Relaxed structures: Fm-3m RbF(100) on I41/a SrZnF4(001)

2 cells of RbF(100) on 1 of SrZnF4(001), with [010] along [100]; the film is strained by −2.9% and −2.9% in the plane and +1.4% along its normal. The learned potential PET-MAD placed the film on the substrate, for up to three pairs of terminations. DFT then relaxed up to 6 Å on each side of the interface, with the rest of the substrate held and the rest of the film rigid, and the same atoms of each slab alone.

The interface (42 F, 14 Rb, 7 Sr and 7 Zn atoms), relaxed in r2SCAN+rVV10:
70
Lattice="5.4266 0 0 0 5.4266 0 0 0 51.84" pbc="T T F"
F 4.369 1.279 6.653
F 1.059 4.148 6.654
Zn 5.425 0 7.551
Sr 2.713 2.712 7.607
F 1.378 0.928 8.551
F 4.059 4.487 8.559
F 4.037 1.826 9.52
F 1.401 3.589 9.525
Zn 0 2.714 10.495
Sr 2.713 5.425 10.481
F 0.899 1.335 11.482
F 4.529 4.092 11.483
F 3.623 1.348 12.383
F 1.803 4.079 12.383
Sr 0 0 13.385
Zn 2.713 2.713 13.385
F 1.348 1.803 14.388
F 4.079 3.623 14.388
F 4.079 0.91 15.27
F 1.348 4.517 15.27
Zn 2.713 0 16.273
Sr 0 2.713 16.273
F 1.803 1.366 17.275
F 3.623 4.061 17.275
F 4.517 1.366 18.158
F 0.91 4.061 18.158
Zn 0 0 19.16
Sr 2.713 2.713 19.16
F 1.366 0.91 20.163
F 4.061 4.517 20.163
F 4.069 1.803 21.049
F 1.362 3.619 21.053
Sr 2.714 5.425 22.046
Zn 0 2.709 22.065
F 0.967 1.393 23.067
F 4.479 4.048 23.055
F 3.71 1.301 23.921
F 1.735 4.136 23.944
Zn 2.714 2.706 24.764
Sr 5.425 5.425 25.025
F 1.504 1.707 25.819
F 3.954 3.681 25.809
F 5.421 5.422 27.458
Rb 2.709 5.421 28.016
Rb 0 2.707 28.072
F 2.714 2.709 28.46
F 2.703 5.416 30.921
Rb 5.416 5.415 30.93
F 5.419 2.701 30.971
Rb 2.706 2.702 31.075
F 2.702 2.701 33.817
Rb 5.416 2.701 33.817
Rb 2.702 5.414 33.817
F 5.416 5.414 33.817
Rb 2.702 2.701 36.651
F 5.416 2.701 36.651
F 2.702 5.414 36.651
Rb 5.416 5.414 36.651
F 2.702 2.701 39.485
Rb 5.416 2.701 39.485
Rb 2.702 5.414 39.485
F 5.416 5.414 39.485
Rb 2.71 2.708 42.315
F 5.42 2.707 42.349
F 2.707 5.421 42.349
Rb 5.423 5.421 42.315
F 2.7 2.701 45.098
F 5.413 5.414 45.098
Rb 5.414 2.701 45.164
Rb 2.701 5.415 45.164

The strained slab of Fm-3m RbF(100) alone (14 F and 14 Rb atoms), relaxed in r2SCAN+rVV10:
28
Lattice="5.4266 0 0 0 5.4266 0 0 0 30.24" pbc="T T F"
Rb 5.408 2.695 6.607
Rb 2.695 5.408 6.607
F 2.694 2.694 6.672
F 5.407 5.407 6.672
F 5.407 2.695 9.427
F 2.694 5.408 9.427
Rb 2.696 2.694 9.458
Rb 5.409 5.408 9.458
F 2.697 2.694 12.286
Rb 5.41 2.694 12.286
Rb 2.697 5.407 12.286
F 5.41 5.407 12.286
Rb 2.697 2.694 15.12
F 5.41 2.694 15.12
F 2.697 5.407 15.12
Rb 5.41 5.407 15.12
F 2.697 2.694 17.954
Rb 5.41 2.694 17.954
Rb 2.697 5.407 17.954
F 5.41 5.407 17.954
Rb 2.704 2.701 20.784
F 5.414 2.7 20.818
F 2.701 5.414 20.818
Rb 5.417 5.414 20.784
F 2.694 2.693 23.567
Rb 5.408 2.694 23.633
Rb 2.695 5.407 23.633
F 5.407 5.407 23.567
